Relaxed surfaces of Ca2As2O7 (P-1)

Miller indices refer to the conventional cell with roughly a = 6.6 Å, b = 7.0 Å, c = 7.0 Å, alpha = 85.7°, beta = 63.1°, gamma = 82.4°. A slab's termination, or an adsorbate's site, needn't be the most stable one. Unless it was free, the lattice is the bulk crystal's, which may come from another functional.

A (100) slab (8 As, 8 Ca and 28 O atoms), relaxed in r2SCAN:
44
Lattice="6.9697 0 0 0.5212 6.9762 0 0 0 26.1908" pbc="T T F"
O 7 4.695 7.604
O 1.629 0.144 8.123
O 5.741 2.197 8.318
O 3.575 4.603 8.279
Ca 6.849 6.811 8.579
Ca 3.364 2.356 8.657
As 6.802 3.457 8.669
As 3.148 6.055 8.944
O 3.996 0.048 9.333
O 1.233 2.857 9.37
O 6.097 4.431 10.02
O 2.283 5.6 10.421
O 6.552 0.087 10.842
O 4.056 2.809 10.968
As 5.31 3.844 11.448
O 2.16 0.967 11.64
Ca 1.794 3.33 11.614
Ca 4.458 0.506 11.658
As 1.508 6.76 11.705
O 4.713 5.189 12.229
O 6.453 2.958 12.283
O 1.595 5.391 12.781
O 0.162 0.509 13.409
O 2.273 2.942 13.908
O 4.014 0.711 13.962
Ca 4.269 5.394 14.533
As 0.77 6.116 14.486
Ca 6.932 2.57 14.577
O 6.566 4.933 14.551
As 3.416 2.056 14.742
O 4.67 3.091 15.223
O 2.174 5.813 15.349
O 6.443 0.3 15.77
O 2.629 1.469 16.17
O 0.523 3.043 16.821
O 4.73 5.852 16.858
As 6.099 6.821 17.247
As 1.924 2.443 17.522
Ca 5.362 3.544 17.534
Ca 2.399 6.066 17.612
O 5.151 1.296 17.912
O 2.985 3.703 17.873
O 7.097 5.756 18.068
O 1.726 1.204 18.587

A (110) slab (12 As, 12 Ca and 42 O atoms), relaxed in r2SCAN:
66
Lattice="6.9956 0 0 2.4879 8.613 0 0 0 29.6003" pbc="T T F"
O 5.115 5.025 7.488
O 7.831 4.173 7.803
Ca 3 4.717 8.182
As 6.485 4.924 8.419
O 7.198 6.562 8.614
O 5.259 8.591 8.613
As 6.567 7.979 9.425
O 5.449 0.354 9.497
O 3.335 3.007 9.565
Ca 3.265 8.491 9.632
O 2.986 6.253 9.939
O 6.065 4.385 9.964
O 0.869 1.934 10.569
Ca 5.439 2.307 10.83
As 2.252 2.835 10.824
O 6.043 7.488 10.953
O 1.682 4.405 11.291
As 2.826 5.865 11.57
O 3.242 2.202 12.044
Ca 6.442 5.445 11.982
O 3.469 7.777 12.067
O 4.088 5.073 12.305
O 5.41 0.546 12.513
O 8.514 6.495 12.53
Ca 3.092 0.072 12.939
O 6.131 3.338 13.019
As 9.154 8.266 13.131
O 0.829 1.154 13.55
Ca 3.915 3.382 14.023
O 6.1 6.634 14.04
As 7.256 2.685 14.11
O 1.563 3.731 14.261
O 9.078 7.767 14.723
O 3.47 1.288 14.877
O 3.989 5.325 15.34
As 5.292 6.371 15.49
O 6.448 2.422 15.56
Ca 8.633 5.674 15.577
O 4.723 7.902 16.05
As 3.395 0.79 16.469
O 6.417 5.718 16.581
Ca 6.968 0.37 16.661
O 4.034 2.56 17.07
O 7.138 8.51 17.087
O 1.464 3.983 17.296
O 2.083 1.279 17.534
Ca 6.107 3.611 17.618
O 2.31 6.853 17.556
As 2.727 3.191 18.03
O 3.87 4.65 18.309
O 6.505 1.568 18.647
As 3.301 6.221 18.776
Ca 7.109 6.749 18.771
O 4.683 7.121 19.031
O 6.483 4.67 19.636
O 2.566 2.803 19.661
Ca 2.287 0.565 19.969
O 2.217 6.049 20.035
O 4.611 0.089 20.104
As 5.981 1.077 20.175
O 0.294 0.465 20.987
O 5.35 2.494 20.987
As 6.063 4.132 21.181
Ca 2.552 4.339 21.418
O 4.717 4.882 21.797
O 7.433 4.031 22.112

A (101) slab (8 As, 8 Ca and 28 O atoms), relaxed in r2SCAN:
44
Lattice="6.9697 0 0 -0.357 7.1257 0 0 0 27.3351" pbc="T T F"
O 5.788 0.259 7.449
Ca 3.618 0.244 8.061
O 1.028 6.739 8.433
As 0.003 0.587 8.563
O 0.348 2.15 8.948
O 3.626 1.86 9.49
O 3.669 5.701 9.541
O 6.22 0.145 10.182
O 6.171 4.63 10.33
Ca 1.484 5.383 10.353
As 5 5.788 10.572
As 3.004 2.018 11.018
Ca 6.567 2.504 11.189
O 1.918 3.28 11.23
O 2.174 0.545 11.43
O 4.311 2.251 12.084
O 4.439 5.939 12.141
O 1.281 5.6 12.648
O -0.003 0.941 12.885
As 1.415 0.125 13.193
O 6.298 3.831 13.243
Ca 4.004 4.118 13.571
Ca 4.887 0.582 13.764
O 2.593 0.868 14.092
As 0.506 4.575 14.142
O 1.924 3.759 14.45
O 0.282 6.226 14.687
O 4.094 5.886 15.194
O 4.58 2.449 15.251
O 6.717 4.155 15.905
O 0.003 1.419 16.105
Ca 2.324 2.195 16.147
As 5.887 2.681 16.317
As 3.533 6.037 16.763
O 2.719 0.069 17.005
Ca 0.08 6.442 16.982
O 2.67 4.554 17.153
O 5.264 2.839 17.845
O 4.864 6.124 17.794
O 1.572 2.55 18.387
As 1.918 4.112 18.772
O 0.536 5.086 18.902
Ca 5.272 4.456 19.274
O 3.102 4.44 19.887

A (001) slab (8 As, 8 Ca and 28 O atoms), relaxed in r2SCAN:
44
Lattice="6.6362 0 0 0.9224 6.9084 0 0 0 26.6423" pbc="T T F"
O 6.502 5.67 7.468
O 5.132 3.238 8.085
O 2.953 5.36 8.176
Ca 5.574 0.925 8.287
O 3.354 0.932 8.579
As 6.071 4.55 8.609
Ca 2.84 3.195 8.707
As 3.547 6.469 9.227
O 0.901 0.624 9.398
O 0.714 3.873 9.492
O 5.133 5.534 9.755
O 5.56 1.443 10.655
O 3.389 3.158 10.925
O 3.204 6.422 10.958
As 0.621 0.454 11.114
O 7.325 6.063 11.708
As 4.633 2.388 11.755
Ca 1.309 3.869 11.791
O 1.142 1.597 12.198
Ca 5.093 5.925 12.309
O 5.599 3.589 12.468
O 4.086 1.347 12.946
O 3.177 5.767 13.696
O 1.663 3.524 14.175
Ca 2.169 1.189 14.334
O 6.121 5.516 14.444
O 6.574 1.051 14.934
Ca 5.953 3.245 14.852
As 2.63 4.726 14.887
As 6.641 6.66 15.528
O 4.059 0.692 15.684
O 3.874 3.956 15.717
O 1.703 5.67 15.988
O 2.13 1.579 16.887
O 6.549 3.241 17.15
O 6.361 6.49 17.245
As 3.716 0.644 17.415
Ca 4.422 3.919 17.935
As 1.191 2.563 18.033
O 3.908 6.181 18.063
Ca 1.689 6.188 18.355
O 4.31 1.753 18.466
O 2.131 3.875 18.557
O 0.761 1.444 19.175
